Relaxed structures from a DFT study of these cases:
- Sc vacancy in ScSi (Cmcm)
- Si vacancy in ScSi (Cmcm)
- interstitial Sc in ScSi (Cmcm)
- interstitial Si in ScSi (Cmcm)
- Sc on Si's site in ScSi (Cmcm)
- off-center Si on Sc's site in ScSi (Cmcm)

They can include metastable forms and reference structures, such as a clean host or a free molecule. Learned potentials proposed many of the starting structures, and made any amorphous part.

A periodic cell (97 Sc and 96 Si atoms), relaxed in r2SCAN:
193
Lattice="15.961 0 0 -7.9805 9.8928 -10.9964 -7.9805 9.8928 10.9964" pbc="T T T"
Si -1.995 10.687 -10.077
Si -5.937 10.671 -10.047
Si 1.947 10.671 -10.047
Si 5.985 10.675 -10.019
Si -5.975 9.088 -8.228
Si -1.995 9.1 -8.237
Si 1.984 9.088 -8.228
Si 5.985 9.069 -8.221
Sc -7.958 11.275 -8.227
Sc -3.975 11.272 -8.23
Sc -0.015 11.272 -8.23
Sc 3.968 11.275 -8.227
Sc -3.99 8.529 -6.407
Sc 0 8.529 -6.407
Sc 3.989 8.524 -6.409
Sc 7.982 8.524 -6.409
Si -5.976 10.695 -6.404
Si -1.995 10.699 -6.402
Si 1.985 10.695 -6.404
Si 5.985 10.697 -6.408
Sc -9.976 13.483 -6.395
Sc -5.957 13.468 -6.382
Sc -1.995 13.47 -6.406
Sc 1.967 13.468 -6.382
Si 3.998 4.154 -4.59
Si 7.973 4.154 -4.59
Sc 2.013 6.336 -4.6
Sc 5.985 6.324 -4.575
Sc 9.957 6.336 -4.6
Sc -1.995 6.353 -4.638
Si -5.987 9.102 -4.578
Si -1.995 9.104 -4.577
Si 1.996 9.102 -4.578
Si 5.985 9.108 -4.58
Sc -7.978 11.272 -4.576
Sc -3.987 11.272 -4.568
Sc -0.003 11.272 -4.568
Sc 3.988 11.272 -4.576
Si -7.97 14.044 -4.571
Si -3.979 14.046 -4.569
Si -0.011 14.046 -4.569
Si 3.98 14.044 -4.571
Sc -1.995 3.675 -3.109
Sc 2.003 3.562 -2.771
Sc 9.968 3.562 -2.771
Si -3.999 5.764 -2.793
Si 0.009 5.764 -2.793
Sc -3.992 8.521 -2.752
Sc 0.002 8.521 -2.752
Sc 5.985 3.57 -2.748
Si 3.988 5.742 -2.748
Si 7.983 5.742 -2.748
Sc 3.99 8.516 -2.748
Sc 7.98 8.516 -2.748
Si -5.986 10.688 -2.744
Si -1.995 10.682 -2.738
Si 1.996 10.688 -2.744
Si 5.985 10.689 -2.745
Sc -9.976 13.461 -2.749
Sc -5.981 13.461 -2.743
Sc -1.995 13.46 -2.74
Sc 1.991 13.461 -2.743
Si -11.972 15.628 -2.741
Si -7.979 15.628 -2.741
Si -3.985 15.637 -2.74
Si -0.005 15.637 -2.74
Sc 0.209 1.25 -0.916
Sc 11.761 1.25 -0.916
Sc 3.993 1.367 -0.916
Sc 7.978 1.367 -0.916
Sc -1.995 2.59 -0.916
Si 3.987 4.141 -0.916
Si 7.984 4.141 -0.916
Si 0.031 4.19 -0.916
Si 11.94 4.19 -0.916
Sc -1.995 6.255 -0.916
Sc 1.977 6.307 -0.916
Sc 5.985 6.316 -0.916
Sc 9.994 6.307 -0.916
Si -5.984 9.086 -0.916
Si -1.995 9.064 -0.916
Si 1.994 9.086 -0.916
Si 5.985 9.087 -0.916
Sc -7.981 11.261 -0.916
Sc -3.99 11.262 -0.916
Sc 0 11.262 -0.916
Sc 3.99 11.261 -0.916
Si -7.982 14.035 -0.916
Si -3.986 14.038 -0.916
Si -0.004 14.038 -0.916
Si 3.991 14.035 -0.916
Sc -9.976 16.21 -0.916
Sc -5.987 16.203 -0.916
Sc -1.995 16.228 -0.916
Sc 1.997 16.203 -0.916
Si -13.921 18.951 -0.916
Si -6.03 18.951 -0.916
Sc 2.003 3.562 0.938
Sc 5.985 3.57 0.915
Sc 9.968 3.562 0.938
Si 3.988 5.742 0.915
Si 7.983 5.742 0.915
Sc -3.992 8.521 0.919
Sc 0.002 8.521 0.919
Sc 3.99 8.516 0.916
Sc 7.98 8.516 0.916
Si -5.986 10.688 0.911
Si -1.995 10.682 0.905
Si 1.996 10.688 0.911
Si 5.985 10.689 0.912
Sc -9.976 13.461 0.916
Sc -5.981 13.461 0.91
Sc -1.995 13.46 0.908
Sc 1.991 13.461 0.91
Si -11.972 15.628 0.908
Si -7.979 15.628 0.908
Si -3.985 15.637 0.907
Si -0.005 15.637 0.907
Sc -11.955 18.4 0.93
Sc -7.996 18.4 0.93
Sc -4.004 18.401 0.928
Sc 0.014 18.401 0.928
Si -3.999 5.764 0.96
Si 0.009 5.764 0.96
Sc -1.995 3.675 1.276
Sc 5.985 6.324 2.743
Si -5.987 9.102 2.745
Si -1.995 9.104 2.745
Si 1.996 9.102 2.745
Si 5.985 9.108 2.747
Sc -7.978 11.272 2.743
Sc -3.987 11.272 2.736
Sc -0.003 11.272 2.736
Sc 3.988 11.272 2.743
Si -7.97 14.044 2.738
Si -3.979 14.046 2.736
Si -0.011 14.046 2.736
Si 3.98 14.044 2.738
Sc -9.976 16.215 2.736
Sc -5.973 16.217 2.729
Sc -1.995 16.218 2.736
Sc 1.983 16.217 2.729
Si 0.066 4.183 2.828
Si 3.998 4.154 2.757
Si 7.973 4.154 2.757
Si 11.905 4.183 2.828
Sc 2.013 6.336 2.767
Sc 9.957 6.336 2.767
Sc -1.995 6.353 2.805
Sc -5.957 13.468 4.549
Sc 1.967 13.468 4.549
Si -11.991 15.668 4.538
Si -7.96 15.668 4.538
Si 3.999 5.748 4.591
Si 7.971 5.748 4.591
Si -4.01 5.775 4.625
Si 0.02 5.775 4.625
Sc -3.99 8.529 4.574
Sc 0 8.529 4.574
Sc 3.989 8.524 4.576
Sc 7.982 8.524 4.576
Si -5.976 10.695 4.571
Si -1.995 10.699 4.569
Si 1.985 10.695 4.571
Si 5.985 10.697 4.575
Sc -9.976 13.483 4.562
Sc -1.995 13.47 4.574
Si -3.981 15.641 4.573
Si -0.009 15.641 4.573
Si -7.914 14.076 6.336
Si 3.924 14.076 6.336
Sc -1.995 6.322 6.428
Sc 2.007 6.324 6.434
Sc 5.985 6.325 6.428
Sc 9.964 6.324 6.434
Si -5.975 9.088 6.395
Si -1.995 9.1 6.404
Si 1.984 9.088 6.395
Si 5.985 9.069 6.388
Sc -7.958 11.275 6.394
Sc -3.975 11.272 6.398
Sc -0.015 11.272 6.398
Sc 3.968 11.275 6.394
Sc -3.975 8.507 8.234
Sc -0.016 8.507 8.234
Sc 3.976 8.508 8.236
Sc 7.995 8.508 8.236
Si -5.937 10.671 8.214
Si -1.995 10.687 8.244
Si 1.947 10.671 8.214
Si 5.985 10.675 8.186
Si -1.995 9.092 10.08
Si 5.985 9.16 10.08

A periodic cell (97 Sc and 96 Si atoms), relaxed in r2SCAN:
193
Lattice="15.961 0 0 -7.9805 9.8928 -10.9964 -7.9805 9.8928 10.9964" pbc="T T T"
Si -5.993 10.69 -10.089
Si -1.998 10.681 -10.088
Si 1.994 10.681 -10.088
Si 5.989 10.69 -10.089
Si -5.998 9.099 -8.261
Si -2.007 9.097 -8.259
Si 2.003 9.097 -8.259
Si 5.994 9.099 -8.261
Sc -7.982 11.27 -8.261
Sc -4.004 11.27 -8.267
Sc -0.002 11.268 -8.26
Sc 4 11.27 -8.267
Si -2.017 10.721 -6.458
Si 2.013 10.721 -6.458
Sc -4.021 8.521 -6.448
Sc -0.002 8.536 -6.434
Sc 4.017 8.521 -6.448
Sc 7.979 8.522 -6.423
Si -5.996 10.694 -6.424
Si 5.992 10.694 -6.424
Sc -9.979 13.47 -6.408
Sc -5.986 13.47 -6.408
Sc -1.997 13.474 -6.407
Sc 1.993 13.474 -6.407
Si -2.063 9.128 -4.66
Si 2.059 9.128 -4.66
Si 3.999 4.14 -4.601
Si 11.958 4.14 -4.601
Si 7.979 4.153 -4.593
Sc -2.02 6.328 -4.602
Sc 2.016 6.328 -4.602
Sc 5.998 6.325 -4.599
Sc 9.959 6.325 -4.599
Si -5.995 9.1 -4.589
Si 5.991 9.1 -4.589
Sc -7.982 11.269 -4.575
Sc -4.01 11.282 -4.6
Sc -0.002 11.298 -4.638
Sc 4.007 11.282 -4.6
Si -3.993 14.048 -4.578
Si -0.002 14.05 -4.577
Si 3.99 14.048 -4.578
Si -7.982 14.054 -4.58
Sc -0.002 8.62 -3.109
Sc -2.011 3.561 -2.76
Sc 2.007 3.561 -2.761
Sc 5.999 3.56 -2.762
Sc 9.958 3.56 -2.762
Si -4.041 5.724 -2.782
Si -0.002 5.728 -2.81
Si 4.037 5.724 -2.782
Si 7.979 5.74 -2.752
Sc -4 8.508 -2.77
Sc 3.996 8.508 -2.771
Si -2.006 10.709 -2.793
Si 2.002 10.709 -2.793
Sc -1.999 13.466 -2.752
Sc 1.995 13.466 -2.752
Sc 7.979 8.515 -2.748
Si -5.985 10.687 -2.748
Si 5.981 10.687 -2.748
Sc -9.977 13.461 -2.748
Sc -5.987 13.461 -2.748
Si -11.972 15.634 -2.744
Si -7.982 15.635 -2.745
Si -3.993 15.634 -2.744
Si -0.002 15.628 -2.738
Sc -0.002 1.388 -0.916
Sc 3.99 1.363 -0.916
Sc 7.979 1.37 -0.916
Sc 11.967 1.363 -0.916
Si 4.033 4.111 -0.916
Si 7.979 4.144 -0.916
Si 11.924 4.111 -0.916
Si -0.002 4.213 -0.916
Sc -2.206 6.195 -0.916
Sc 2.203 6.195 -0.916
Sc 5.986 6.313 -0.916
Sc 9.971 6.313 -0.916
Sc -0.002 7.535 -0.916
Si -5.984 9.087 -0.916
Si -2.028 9.136 -0.916
Si 2.024 9.135 -0.916
Si 5.98 9.087 -0.916
Sc -0.002 11.2 -0.916
Sc -7.982 11.262 -0.916
Sc -3.974 11.252 -0.916
Sc 3.97 11.252 -0.916
Si -7.982 14.032 -0.916
Si -3.991 14.032 -0.916
Si -0.002 14.009 -0.916
Si 3.987 14.032 -0.916
Sc -9.977 16.207 -0.916
Sc -5.987 16.207 -0.916
Sc -1.997 16.208 -0.916
Sc 1.993 16.208 -0.916
Sc -2.011 3.561 0.928
Sc 2.007 3.561 0.928
Sc 5.999 3.56 0.93
Sc 9.958 3.56 0.93
Si -4.041 5.724 0.95
Si 4.037 5.724 0.95
Si 7.979 5.74 0.92
Sc -4 8.508 0.938
Sc 3.996 8.508 0.938
Sc 7.979 8.515 0.915
Si -5.985 10.687 0.915
Si 5.981 10.687 0.915
Sc -9.977 13.461 0.916
Sc -5.987 13.461 0.916
Sc -1.999 13.466 0.919
Sc 1.995 13.466 0.919
Si -11.972 15.634 0.911
Si -7.982 15.635 0.912
Si -3.993 15.634 0.911
Si -0.002 15.628 0.905
Sc -11.977 18.407 0.91
Sc -7.982 18.406 0.916
Sc -3.988 18.407 0.91
Sc -0.002 18.405 0.908
Si -0.002 5.728 0.978
Si -2.006 10.709 0.96
Si 2.002 10.709 0.96
Sc -0.002 8.62 1.276
Sc -7.982 11.269 2.742
Si -3.993 14.048 2.745
Si -0.002 14.05 2.745
Si 3.99 14.048 2.745
Si -7.982 14.054 2.747
Sc -9.98 16.217 2.743
Sc -5.985 16.217 2.743
Sc -1.994 16.217 2.736
Sc 1.99 16.217 2.736
Si -0.002 4.122 2.776
Si 3.999 4.14 2.769
Si 11.958 4.14 2.769
Si 7.979 4.153 2.76
Sc -2.02 6.328 2.769
Sc 2.016 6.328 2.769
Sc 5.998 6.325 2.766
Sc 9.959 6.325 2.766
Si -5.995 9.1 2.757
Si -2.063 9.128 2.827
Si 2.059 9.128 2.827
Si 5.991 9.1 2.757
Sc -4.01 11.282 2.767
Sc -0.002 11.298 2.805
Sc 4.007 11.282 2.767
Si -4.002 5.747 4.592
Si -0.002 5.75 4.588
Si 3.998 5.747 4.592
Si 7.979 5.751 4.594
Sc -4.021 8.521 4.615
Sc -0.002 8.536 4.601
Sc 4.017 8.521 4.615
Sc 7.979 8.522 4.59
Si -5.996 10.694 4.591
Si -2.017 10.721 4.625
Si 2.013 10.721 4.625
Si 5.992 10.694 4.591
Sc -9.979 13.47 4.576
Sc -5.986 13.47 4.576
Sc -1.997 13.474 4.574
Sc 1.993 13.474 4.574
Si -11.982 15.64 4.571
Si -7.982 15.643 4.575
Si -3.982 15.64 4.571
Si -0.002 15.644 4.569
Sc -1.999 6.324 6.421
Sc 1.995 6.324 6.421
Sc 5.987 6.324 6.428
Sc 9.97 6.324 6.428
Si -5.998 9.099 6.428
Si -2.007 9.097 6.426
Si 2.003 9.097 6.426
Si 5.994 9.099 6.428
Sc -7.982 11.27 6.428
Sc -4.004 11.27 6.434
Sc -0.002 11.268 6.427
Sc 4 11.27 6.434
Si -7.982 14.014 6.388
Sc -0.002 8.513 8.248
Sc -3.997 8.514 8.253
Sc 3.993 8.514 8.253
Sc 7.979 8.512 8.256
Si -5.993 10.69 8.257
Si -1.998 10.681 8.256
Si 1.994 10.681 8.256
Si 5.989 10.69 8.257
Si -5.991 9.091 10.08
Si -1.996 9.087 10.08
Si 1.992 9.087 10.08
Si 5.988 9.091 10.08

A periodic cell (96 Sc and 97 Si atoms), relaxed in r2SCAN:
193
Lattice="15.961 0 0 -7.9805 9.8928 -10.9964 -7.9805 9.8928 10.9964" pbc="T T T"
Si -1.995 10.685 -10.075
Si 5.985 10.724 -10.059
Si -5.93 10.674 -10.04
Si 1.94 10.674 -10.04
Si -5.977 9.084 -8.228
Si -1.995 9.095 -8.234
Si 1.986 9.084 -8.228
Si 5.985 9.071 -8.223
Sc -7.97 11.269 -8.234
Sc -3.972 11.268 -8.227
Sc -0.018 11.268 -8.227
Sc 3.98 11.269 -8.234
Sc -3.989 8.519 -6.404
Sc -0.001 8.519 -6.404
Sc 3.99 8.513 -6.402
Sc 7.98 8.513 -6.402
Si -5.98 10.686 -6.406
Si -1.995 10.691 -6.399
Si 1.99 10.686 -6.406
Si 5.985 10.688 -6.406
Sc -9.976 13.469 -6.391
Sc -5.963 13.462 -6.394
Sc -1.995 13.464 -6.408
Sc 1.973 13.462 -6.394
Si 3.997 4.149 -4.585
Si 7.974 4.149 -4.585
Sc -1.995 6.338 -4.62
Sc 2.005 6.325 -4.587
Sc 5.985 6.32 -4.575
Sc 9.966 6.325 -4.587
Si -5.984 9.096 -4.572
Si -1.995 9.098 -4.572
Si 1.993 9.096 -4.572
Si 5.985 9.092 -4.571
Sc -7.977 11.267 -4.578
Sc -3.989 11.27 -4.572
Sc -0.001 11.27 -4.572
Sc 3.987 11.267 -4.578
Si -7.972 14.041 -4.573
Si -3.983 14.047 -4.572
Si -0.007 14.047 -4.572
Si 3.981 14.041 -4.573
Sc -1.995 3.685 -3.001
Si -3.995 5.731 -2.752
Si 0.004 5.731 -2.752
Si 3.993 5.744 -2.751
Si 7.977 5.744 -2.751
Sc -9.976 13.464 -2.751
Sc 2.005 3.57 -2.748
Sc 5.985 3.57 -2.749
Sc 9.965 3.57 -2.748
Sc -3.989 8.513 -2.745
Sc -0.001 8.513 -2.745
Sc 3.989 8.518 -2.744
Sc 7.981 8.518 -2.744
Si -5.984 10.692 -2.745
Si -1.995 10.69 -2.743
Si 1.994 10.692 -2.745
Si 5.985 10.69 -2.747
Sc -5.98 13.466 -2.744
Sc -1.995 13.467 -2.743
Sc 1.99 13.466 -2.744
Si -11.972 15.631 -2.745
Si -7.979 15.631 -2.745
Si -3.986 15.649 -2.745
Si -0.004 15.649 -2.745
Sc 0.233 1.311 -0.916
Sc 11.738 1.311 -0.916
Sc 3.999 1.368 -0.916
Sc 7.972 1.368 -0.916
Si 13.966 2.401 -0.916
Si -0.012 4.091 -0.916
Si 11.983 4.091 -0.916
Si 3.987 4.151 -0.916
Si 7.983 4.151 -0.916
Sc -1.995 6.314 -0.916
Sc 2.006 6.339 -0.916
Sc 5.985 6.325 -0.916
Sc 9.965 6.339 -0.916
Si -5.984 9.101 -0.916
Si -1.995 9.09 -0.916
Si 1.993 9.101 -0.916
Si 5.985 9.102 -0.916
Sc -7.981 11.268 -0.916
Sc -3.989 11.272 -0.916
Sc -0.001 11.272 -0.916
Sc 3.99 11.268 -0.916
Si -7.98 14.039 -0.916
Si 3.99 14.039 -0.916
Si -3.985 14.051 -0.916
Si -0.005 14.051 -0.916
Sc -9.976 16.211 -0.916
Sc -5.986 16.212 -0.916
Sc -1.995 16.236 -0.916
Sc 1.996 16.212 -0.916
Sc 2.005 3.57 0.916
Sc 5.985 3.57 0.917
Sc 9.965 3.57 0.916
Si -3.995 5.731 0.92
Si 0.004 5.731 0.92
Si 3.993 5.744 0.918
Si 7.977 5.744 0.918
Sc -3.989 8.513 0.912
Sc -0.001 8.513 0.912
Sc 3.989 8.518 0.912
Sc 7.981 8.518 0.912
Si -5.984 10.692 0.913
Si -1.995 10.69 0.91
Si 1.994 10.692 0.913
Si 5.985 10.69 0.914
Sc -9.976 13.464 0.918
Sc -5.98 13.466 0.911
Sc -1.995 13.467 0.91
Sc 1.99 13.466 0.911
Si -11.972 15.631 0.912
Si -7.979 15.631 0.912
Si -3.986 15.649 0.912
Si -0.004 15.649 0.912
Sc -11.955 18.399 0.929
Sc -7.996 18.399 0.929
Sc -3.993 18.431 0.921
Sc 0.003 18.431 0.921
Sc -1.995 3.685 1.168
Sc 5.985 6.32 2.743
Si -5.984 9.096 2.74
Si -1.995 9.098 2.739
Si 1.993 9.096 2.74
Si 5.985 9.092 2.739
Sc -7.977 11.267 2.746
Sc -3.989 11.27 2.739
Sc -0.001 11.27 2.739
Sc 3.987 11.267 2.746
Si -7.972 14.041 2.741
Si -3.983 14.047 2.739
Si -0.007 14.047 2.739
Si 3.981 14.041 2.741
Sc -9.976 16.211 2.747
Sc -5.978 16.215 2.741
Sc -1.995 16.214 2.748
Sc 1.988 16.215 2.741
Si 3.997 4.149 2.752
Si 7.974 4.149 2.752
Si 0.052 4.162 2.801
Si 11.919 4.162 2.801
Sc -1.995 6.338 2.787
Sc 2.005 6.325 2.755
Sc 9.966 6.325 2.755
Si 3.995 5.742 4.585
Si 7.976 5.742 4.585
Si -4.005 5.758 4.606
Si 0.015 5.758 4.606
Sc -3.989 8.519 4.571
Sc -0.001 8.519 4.571
Sc 3.99 8.513 4.569
Sc 7.98 8.513 4.569
Si -5.98 10.686 4.573
Si -1.995 10.691 4.566
Si 1.99 10.686 4.573
Si 5.985 10.688 4.573
Sc -9.976 13.469 4.558
Sc -5.963 13.462 4.561
Sc -1.995 13.464 4.575
Sc 1.973 13.462 4.561
Si -3.985 15.635 4.579
Si -0.005 15.635 4.579
Si -11.986 15.651 4.558
Si -7.965 15.651 4.558
Sc -1.995 6.318 6.417
Sc 2.003 6.323 6.423
Sc 5.985 6.321 6.415
Sc 9.968 6.323 6.423
Si -5.977 9.084 6.396
Si -1.995 9.095 6.402
Si 1.986 9.084 6.396
Si 5.985 9.071 6.39
Sc -7.97 11.269 6.401
Sc -3.972 11.268 6.394
Sc -0.018 11.268 6.394
Sc 3.98 11.269 6.401
Si -7.929 14.055 6.363
Si 3.938 14.055 6.363
Sc -3.974 8.507 8.234
Sc -0.016 8.507 8.234
Sc 3.988 8.539 8.243
Sc 7.983 8.539 8.243
Si -5.93 10.674 8.207
Si -1.995 10.685 8.242
Si 1.94 10.674 8.207
Si 5.985 10.724 8.226
Si -5.943 9.076 10.08
Si -1.995 9.091 10.08
Si 1.953 9.076 10.08
Si 5.985 9.138 10.08

A periodic cell (95 Sc and 96 Si atoms), relaxed in r2SCAN:
191
Lattice="15.961 0 0 -7.9805 9.8928 -10.9964 -7.9805 9.8928 10.9964" pbc="T T T"
Si -5.991 10.693 -10.084
Si -1.995 10.69 -10.078
Si 2.001 10.693 -10.084
Si 5.985 10.698 -10.094
Si -5.988 9.097 -8.248
Si -1.995 9.093 -8.246
Si 1.997 9.097 -8.248
Si 5.985 9.091 -8.249
Sc -7.982 11.269 -8.247
Sc -3.992 11.266 -8.248
Sc 0.002 11.266 -8.248
Sc 3.991 11.269 -8.247
Sc -3.992 8.51 -6.412
Sc 0.002 8.51 -6.412
Sc 3.993 8.52 -6.417
Sc 7.978 8.52 -6.417
Si -5.986 10.69 -6.414
Si -1.995 10.685 -6.414
Si 1.996 10.69 -6.414
Si 5.985 10.69 -6.416
Sc -9.976 13.466 -6.414
Sc -5.986 13.464 -6.415
Sc -1.995 13.461 -6.417
Sc 1.996 13.464 -6.415
Si 3.993 4.15 -4.585
Si 7.978 4.15 -4.585
Si -0.046 4.17 -4.553
Si 12.017 4.17 -4.553
Sc -1.995 6.288 -4.573
Sc 2 6.325 -4.575
Sc 5.985 6.324 -4.58
Sc 9.971 6.325 -4.575
Si -5.988 9.096 -4.581
Si -1.995 9.086 -4.583
Si 1.997 9.096 -4.581
Si 5.985 9.1 -4.582
Sc -7.981 11.271 -4.582
Sc -3.99 11.264 -4.582
Sc 0 11.264 -4.582
Sc 3.991 11.271 -4.582
Si -7.98 14.044 -4.582
Si -3.99 14.039 -4.582
Si 0 14.039 -4.582
Si 3.99 14.044 -4.582
Sc 2.017 3.58 -2.749
Sc 5.985 3.57 -2.749
Sc 9.953 3.58 -2.749
Si -3.992 5.74 -2.749
Si 0.002 5.74 -2.749
Si 3.999 5.745 -2.749
Si 7.972 5.745 -2.749
Sc -3.991 8.508 -2.749
Sc 0.001 8.508 -2.749
Sc 3.994 8.52 -2.749
Sc 7.977 8.52 -2.749
Si -5.986 10.69 -2.749
Si -1.995 10.681 -2.749
Si 1.996 10.69 -2.749
Si 5.985 10.695 -2.749
Sc -9.976 13.466 -2.749
Sc -5.986 13.464 -2.749
Sc -1.995 13.459 -2.749
Sc 1.996 13.464 -2.749
Si -11.971 15.638 -2.749
Si -7.981 15.638 -2.749
Si -3.988 15.633 -2.749
Si -0.002 15.633 -2.749
Sc -0.008 1.384 -0.923
Sc 3.993 1.376 -0.916
Sc 7.978 1.376 -0.916
Sc 11.979 1.384 -0.923
Si 3.993 4.15 -0.913
Si 7.978 4.15 -0.913
Si -0.046 4.17 -0.946
Si 12.017 4.17 -0.946
Sc -1.995 6.288 -0.925
Sc 2 6.325 -0.923
Sc 5.985 6.324 -0.918
Sc 9.971 6.325 -0.923
Si -5.988 9.096 -0.917
Si -1.995 9.086 -0.915
Si 1.997 9.096 -0.917
Si 5.985 9.1 -0.916
Sc -7.981 11.271 -0.916
Sc -3.99 11.264 -0.916
Sc 0 11.264 -0.916
Sc 3.991 11.271 -0.916
Si -7.98 14.044 -0.916
Si -3.99 14.039 -0.916
Si 0 14.039 -0.916
Si 3.99 14.044 -0.916
Sc -9.976 16.216 -0.914
Sc -5.984 16.216 -0.919
Sc -1.995 16.208 -0.913
Sc 1.993 16.216 -0.919
Sc -1.995 3.575 0.931
Sc 1.988 3.576 0.903
Sc 5.985 3.572 0.919
Sc 9.983 3.576 0.903
Si -4 5.735 0.91
Si 0.01 5.735 0.91
Si 3.989 5.745 0.918
Si 7.981 5.745 0.918
Sc -3.992 8.51 0.914
Sc 0.002 8.51 0.914
Sc 3.993 8.52 0.919
Sc 7.978 8.52 0.919
Si -5.986 10.69 0.916
Si -1.995 10.685 0.916
Si 1.996 10.69 0.916
Si 5.985 10.69 0.918
Sc -9.976 13.466 0.916
Sc -5.986 13.464 0.917
Sc -1.995 13.461 0.918
Sc 1.996 13.464 0.917
Si -11.972 15.639 0.916
Si -7.98 15.639 0.916
Si -3.991 15.634 0.916
Si 0.001 15.634 0.916
Sc -11.972 18.411 0.916
Sc -7.979 18.411 0.916
Sc -3.989 18.414 0.912
Sc -0.001 18.414 0.912
Si 0.002 4.149 2.747
Si 3.987 4.149 2.747
Si 7.983 4.149 2.747
Si 11.968 4.149 2.747
Si -1.995 9.093 2.748
Sc -7.982 11.269 2.749
Sc -3.992 11.266 2.75
Sc 0.002 11.266 2.75
Sc 3.991 11.269 2.749
Sc -9.976 16.217 2.747
Sc -5.983 16.216 2.745
Sc -1.995 16.216 2.742
Sc 1.993 16.216 2.745
Sc -1.995 6.324 2.751
Sc 1.998 6.323 2.753
Sc 5.985 6.323 2.756
Sc 9.973 6.323 2.753
Si -5.988 9.097 2.75
Si 1.997 9.097 2.75
Si 5.985 9.091 2.751
Si -7.978 14.042 2.751
Si -3.993 14.041 2.751
Si 0.003 14.041 2.751
Si 3.988 14.042 2.751
Si -3.991 5.746 4.582
Si 0.001 5.746 4.582
Si 3.99 5.742 4.582
Si 7.981 5.742 4.582
Sc -3.992 8.518 4.582
Sc 0.002 8.518 4.582
Sc 3.991 8.521 4.587
Sc 7.979 8.521 4.587
Si -5.991 10.693 4.586
Si -1.995 10.69 4.58
Si 2.001 10.693 4.586
Si 5.985 10.698 4.596
Sc -9.976 13.467 4.568
Sc -5.993 13.468 4.595
Sc -1.995 13.465 4.579
Sc 2.002 13.468 4.595
Si -11.981 15.628 4.589
Si -7.97 15.628 4.589
Si -3.991 15.637 4.58
Si 0.001 15.637 4.58
Sc -1.995 6.323 6.412
Sc 1.997 6.323 6.417
Sc 5.985 6.315 6.412
Sc 9.974 6.323 6.417
Si -5.987 9.1 6.418
Si -1.995 9.097 6.414
Si 1.997 9.1 6.418
Si 5.985 9.092 6.419
Sc -7.988 11.277 6.421
Sc -3.988 11.269 6.414
Sc -0.002 11.269 6.414
Sc 3.998 11.277 6.421
Sc -3.99 8.519 8.247
Sc 0 8.519 8.247
Sc 3.991 8.512 8.247
Sc 7.98 8.512 8.247
Si -5.99 10.7 8.247
Si -1.995 10.69 8.247
Si 2 10.7 8.247
Si 5.985 10.668 8.247
Si -5.987 9.1 10.077
Si -1.995 9.097 10.081
Si 1.997 9.1 10.077
Si 5.985 9.092 10.076
